Relaxed crystal structures

Na3(ClO4)(O2) (P-42m), relaxed in r2SCAN:
{"group": "P-42m", "cell": {"a": 4.835, "c": 5.846}, "sites": [["Na", "2e", 0.5, 0, 0], ["Na", "1c", 0, 0, 0.5], ["Cl", "1b", 0.5, 0.5, 0.5], ["O", "2g", 0, 0, 0.1271], ["O", "4n", 0.328, 0.328, 0.3534]]}

Cs(N2O3)(NO3) (P1), relaxed in r2SCAN:
{"group": "P1", "cell": {"a": 6.837, "b": 4.988, "c": 7.661, "alpha": 51.15, "beta": 99.2, "gamma": 118.89}, "sites": [["Cs", "1a", 0, 0, 0], ["N", "1a", 0.5841, 0.0985, 0.4793], ["N", "1a", 0.4497, 0.7943, 0.383], ["N", "1a", 0.9533, 0.8621, 0.5248], ["O", "1a", 0.4608, -0.0356, 0.1803], ["O", "1a", 0.0653, -0.2403, 0.488], ["O", "1a", 0.9052, 0.1178, 0.3576], ["O", "1a", 0.3654, 0.4425, 0.5397], ["O", "1a", 0.5404, 0.8795, 0.6735], ["O", "1a", 0.8867, 0.7117, 0.7238]]}

Si3O6I (R-3m), relaxed in r2SCAN:
{"group": "R-3m", "cell": {"a": 12.319, "c": 7.924}, "sites": [["Si", "18f", 0.2593, 0, 0], ["O", "18g", 0.3315, 0, 0.5], ["O", "18h", 0.1218, 0.8782, 0.9987], ["I", "6c", 0, 0, 0.3319]]}

Si3O6Br (C2/m), relaxed in r2SCAN:
{"group": "C2/m", "cell": {"a": 12.687, "b": 13.494, "c": 9.3, "beta": 96.67}, "sites": [["Si", "8j", 0.2183, 0.116, 0.874], ["Si", "8j", 0.9888, 0.1172, 0.3332], ["Si", "8j", 0.1058, 0.2239, 0.1046], ["O", "4g", 0, 0.253, 0], ["O", "8j", 0.1297, 0.1425, 0.7402], ["O", "4h", 0, 0.1508, 0.5], ["O", "8j", 0.3238, 0.1785, 0.8568], ["O", "4i", 0.2457, 0, 0.8718], ["O", "8j", 0.075, 0.1767, 0.253], ["O", "4i", 0.0119, 0, 0.321], ["O", "8j", 0.1734, 0.1431, 0.0251], ["Br", "4i", 0.5853, 0, 0.5557], ["Br", "4i", 0.5273, 0, 0.8849]]}

B3NO6 (C2), relaxed in r2SCAN:
{"group": "I2", "cell": {"a": 13.031, "b": 13.664, "c": 14.574, "beta": 88.2}, "sites": [["B", "4c", 0.9543, 0.0817, 0.2087], ["B", "4c", 0.9553, 0.1866, 0.0787], ["B", "4c", 0.8261, 0.2035, 0.1963], ["B", "4c", 0.9564, 0.9301, 0.3005], ["B", "4c", 0.9576, 0.8162, 0.4236], ["B", "4c", 0.8338, 0.8005, 0.3074], ["O", "4c", 0.8697, 0.2337, 0.1139], ["O", "4c", 0.8706, 0.1303, 0.2456], ["O", "4c", 0.9977, 0.11, 0.1257], ["O", "4c", 0.8747, 0.7684, 0.3885], ["O", "4c", 0.8743, 0.8818, 0.2646], ["O", "4c", 0.999, 0.8965, 0.3799], ["O", "4c", 0.9982, 0.0082, 0.2565], ["O", "4c", 0.7424, 0.2504, 0.2323], ["O", "2a", 0, 0.22, 0], ["O", "2b", 0, 0.7796, 0.5], ["O", "4c", 0.7506, 0.1344, 0.953], ["O", "4c", 0.7279, 1.0456, 0.1115], ["O", "4c", 0.5621, 1.0329, 0.1015], ["N", "4c", 0.6651, 0.1213, 0.9605], ["N", "4c", 0.6466, 1.0559, 0.0752]]}

B3NO6 (C2), relaxed in r2SCAN:
{"group": "C2", "cell": {"a": 7.418, "b": 15.756, "c": 16.217, "beta": 115.67}, "sites": [["B", "4c", 0.0804, 0.0305, 0.084], ["B", "4c", 0.2388, 0.1468, 0.1821], ["B", "4c", 0.1577, 0.0223, 0.2422], ["B", "4c", 0.4879, 0.3165, 0.4184], ["B", "4c", 0.5805, 0.4067, 0.3256], ["B", "4c", 0.4009, 0.2791, 0.2639], ["O", "2a", 0, -0.0062, 0], ["O", "2b", 0, 0.7915, 0.5], ["O", "4c", 0.2337, 0.1034, 0.2545], ["O", "4c", 0.0855, 0.9851, 0.1573], ["O", "4c", 0.1619, 0.1105, 0.0967], ["O", "4c", 0.3202, 0.2256, 0.1912], ["O", "4c", 0.4979, 0.3501, 0.2545], ["O", "4c", 0.3822, 0.266, 0.3435], ["O", "4c", 0.5835, 0.388, 0.4092], ["O", "4c", 0.6617, 0.4814, 0.3169], ["O", "4c", 0.9208, 0.2988, 0.2815], ["O", "4c", 0.7441, 0.1725, 0.3241], ["O", "4c", 0.776, 0.0869, 0.2257], ["N", "4c", 0.9222, 0.245, 0.2359], ["N", "4c", 0.7965, 0.1529, 0.2661]]}

B3NO6 (C2), relaxed in r2SCAN:
{"group": "C2", "cell": {"a": 8.08, "b": 15.506, "c": 16.885, "beta": 137.36}, "sites": [["B", "4c", 0.1294, 0.0044, 0.1029], ["B", "4c", 0.344, 0.1293, 0.2209], ["B", "4c", 0.2627, 0.0158, 0.2834], ["B", "4c", 0.5323, 0.3538, 0.4331], ["B", "4c", 0.6857, 0.4157, 0.3686], ["B", "4c", 0.4878, 0.2797, 0.296], ["O", "2a", 0, -0.0374, 0], ["O", "2b", 0, 0.8579, 0.5], ["O", "4c", 0.3578, 0.0961, 0.3008], ["O", "4c", 0.1522, 0.9689, 0.185], ["O", "4c", 0.2382, 0.082, 0.124], ["O", "4c", 0.4273, 0.2092, 0.2312], ["O", "4c", 0.6143, 0.3438, 0.3019], ["O", "4c", 0.4189, 0.2902, 0.3493], ["O", "4c", 0.6709, 0.4156, 0.4445], ["O", "4c", 0.7705, 0.4878, 0.3621], ["O", "4c", 0.9322, 0.2898, 0.2691], ["O", "4c", 1.108, 0.215, 0.459], ["O", "4c", 0.8967, 0.0977, 0.3659], ["N", "4c", 0.8467, 0.2236, 0.2391], ["N", "4c", 0.9674, 0.1688, 0.3747]]}

B3NO6 (P1), relaxed in r2SCAN:
{"group": "P1", "cell": {"a": 8.73, "b": 8.708, "c": 12.007, "alpha": 106.47, "beta": 118.14, "gamma": 59.71}, "sites": [["B", "1a", 0.0221, 0.0088, 0.1029], ["B", "1a", 1.1786, -0.0584, 0.9661], ["B", "1a", 1.3182, 0.027, 0.1829], ["B", "1a", 0.6861, 0.0492, 0.6103], ["B", "1a", 0.8522, -0.011, 0.2145], ["B", "1a", 0.0104, -0.1085, 0.7499], ["B", "1a", 0.8127, 0.7424, 0.6339], ["B", "1a", 0.6354, 0.5685, 0.5922], ["B", "1a", 0.6369, 1.0316, 0.2995], ["B", "1a", 0.304, 0.6789, 0.5487], ["B", "1a", 0.9745, 0.895, 0.4203], ["B", "1a", 0.5097, 0.3682, 0.5655], ["O", "1a", 0.3291, 0.9679, 0.0666], ["O", "1a", 0.6608, 0.897, 0.5808], ["O", "1a", 0.8626, 0.3178, 0.3307], ["O", "1a", 0.8612, 0.0471, 0.6956], ["O", "1a", 0.8776, 1.0097, 0.1182], ["O", "1a", 0.1761, 0.8949, 0.8479], ["O", "1a", 0.1598, 0.057, 0.1998], ["O", "1a", 1.0229, -0.0351, 0.984], ["O", "1a", 1.1243, 0.4587, 0.2264], ["O", "1a", 0.662, 0.3975, 0.5869], ["O", "1a", 1.0059, 0.8906, 0.3165], ["O", "1a", 0.3291, 0.5088, 0.5432], ["O", "1a", 0.8769, 0.5715, 0.3755], ["O", "1a", 0.7917, 0.5906, 0.6157], ["O", "1a", 0.7891, 0.9778, 0.4147], ["O", "1a", 0.4585, 0.7106, 0.5796], ["O", "1a", 0.6669, 1.0538, 0.2043], ["O", "1a", 0.1233, 0.8156, 0.5264], ["O", "1a", 0.3411, 0.6665, 0.1771], ["O", "1a", -0.0079, 0.7354, 0.7121], ["O", "1a", 0.4464, 0.494, 0.3226], ["O", "1a", 0.1248, 0.1965, 0.5566], ["O", "1a", 0.4611, 0.0589, 0.2848], ["O", "1a", 0.5276, 0.2041, 0.5647], ["N", "1a", 0.3291, 0.5769, 0.2296], ["N", "1a", 0.1118, 0.3335, 0.5626], ["N", "1a", 0.095, 0.5542, 0.1642], ["N", "1a", -0.0779, 0.4244, 0.3985]]}

B3NO6 (P1), relaxed in r2SCAN:
{"group": "P1", "cell": {"a": 8.767, "b": 8.501, "c": 5.064, "alpha": 105.49, "beta": 50.27, "gamma": 121.05}, "sites": [["B", "1a", 0.4789, 0.6446, 0], ["B", "1a", 0.4375, 0.8437, -0.1747], ["B", "1a", 0.1743, 0.5273, -0.0165], ["B", "1a", 0.6487, 0.4809, -0.0101], ["B", "1a", 0.8376, 0.3624, -0.0003], ["B", "1a", 0.6047, 0.1807, -0.1722], ["O", "1a", 0.2639, 0.6945, -0.1689], ["O", "1a", 0.2781, 0.5032, 0.0776], ["O", "1a", 0.5575, 0.8163, -0.121], ["O", "1a", 0.7487, 0.2025, -0.1178], ["O", "1a", 0.5749, 0.3277, -0.1565], ["O", "1a", 0.7746, 0.4962, 0.0789], ["O", "1a", 0.6039, 0.6224, 0.0463], ["O", "1a", 0.49, 0.0159, -0.2476], ["O", "1a", -0.0147, 0.3802, 0.04], ["O", "1a", 0.1325, 0.8277, 0.488], ["O", "1a", 1.0627, 1.0833, 0.2047], ["O", "1a", 0.2725, 0.1215, 0.5356], ["N", "1a", 1.1556, 0.9613, 0.6477], ["N", "1a", 1.0061, -0.0626, 0.1382]]}

B3NO6 (P1), relaxed in r2SCAN:
{"group": "P1", "cell": {"a": 9.097, "b": 8.369, "c": 6.507, "alpha": 109.5, "beta": 113.88, "gamma": 122.11}, "sites": [["B", "1a", 0.3599, 0.1512, 0.7973], ["B", "1a", 0.7375, 0.2653, 0.0647], ["B", "1a", -0.0236, 0.8176, 0.2466], ["B", "1a", 0.0953, 0.1783, 0.6147], ["B", "1a", 0.9091, 0.3134, 0.5212], ["B", "1a", -0.1795, 0.4281, -0.1746], ["O", "1a", 0.185, -0.0896, 0.4922], ["O", "1a", 0.5768, 0.258, 0.0374], ["O", "1a", -0.2105, 0.2854, -0.1025], ["O", "1a", 0.3135, 0.2827, 0.8595], ["O", "1a", 0.8573, 0.2575, 0.263], ["O", "1a", -0.1803, 0.5991, -0.059], ["O", "1a", 0.9224, 0.9403, 0.3088], ["O", "1a", 0.2878, 1.1648, 1.2562], ["O", "1a", 1.0465, 0.3022, 0.6904], ["O", "1a", 0.3424, 0.467, 0.5261], ["O", "1a", 0.7345, 0.8461, 0.6753], ["O", "1a", 0.8428, 0.4024, 0.6264], ["N", "1a", 0.39, 0.3857, 0.4113], ["N", "1a", 0.6847, 0.67, 0.5359]]}

B3NO6 (P1), relaxed in r2SCAN:
{"group": "P1", "cell": {"a": 8.679, "b": 8.752, "c": 10.782, "alpha": 73.41, "beta": 76.17, "gamma": 60.69}, "sites": [["B", "1a", 0, 0, 0], ["B", "1a", 0.0068, 0.2215, 0.0809], ["B", "1a", 0.0133, 0.5083, 0.9701], ["B", "1a", 0.1069, 0.922, 0.2035], ["B", "1a", 0.1197, 0.5865, 0.7488], ["B", "1a", 0.158, 0.8713, 0.4197], ["B", "1a", 0.2908, 0.9524, 0.5407], ["B", "1a", 0.3473, 0.3755, 0.6199], ["B", "1a", 0.4614, 0.0811, 0.5882], ["B", "1a", 0.6537, 0.1741, 0.633], ["B", "1a", 0.9798, 0.0495, 0.5781], ["B", "1a", 0.9897, 0.7993, 0.885], ["N", "1a", 0.475, 0.9846, 0.9292], ["N", "1a", 0.4981, 0.8061, 0.0862], ["N", "1a", 0.562, 0.6233, 0.8222], ["N", "1a", 0.68, 0.5794, 0.6486], ["O", "1a", 0.0447, 0.7616, 0.7612], ["O", "1a", 0.0729, 0.873, 0.1074], ["O", "1a", 0.0812, 0.0954, 0.1876], ["O", "1a", 0.1069, 0.4584, 0.8541], ["O", "1a", 0.1277, 0.0514, 0.6013], ["O", "1a", 0.168, 0.8059, 0.3148], ["O", "1a", 0.2077, 0.5393, 0.6333], ["O", "1a", 0.3091, 0.8544, 0.4537], ["O", "1a", 0.3259, 0.2531, 0.5792], ["O", "1a", 0.3585, 0.0296, 0.8642], ["O", "1a", 0.4139, 0.6379, 0.8555], ["O", "1a", 0.4416, 0.9484, 0.5629], ["O", "1a", 0.5113, 0.3382, 0.6443], ["O", "1a", 0.5889, 0.0332, 0.9073], ["O", "1a", 0.6089, 0.7935, 0.1316], ["O", "1a", 0.6262, 0.0408, 0.6141], ["O", "1a", 0.6548, 0.637, 0.8823], ["O", "1a", 0.8151, 0.569, 0.6438], ["O", "1a", 0.8181, 0.154, 0.6362], ["O", "1a", 0.9561, 0.1766, 0.9913], ["O", "1a", 0.9584, 0.6779, 0.9868], ["O", "1a", 0.9707, 0.956, 0.9005], ["O", "1a", 0.9821, 0.3901, 0.0717], ["O", "1a", 0.9946, 0.9616, 0.485]]}
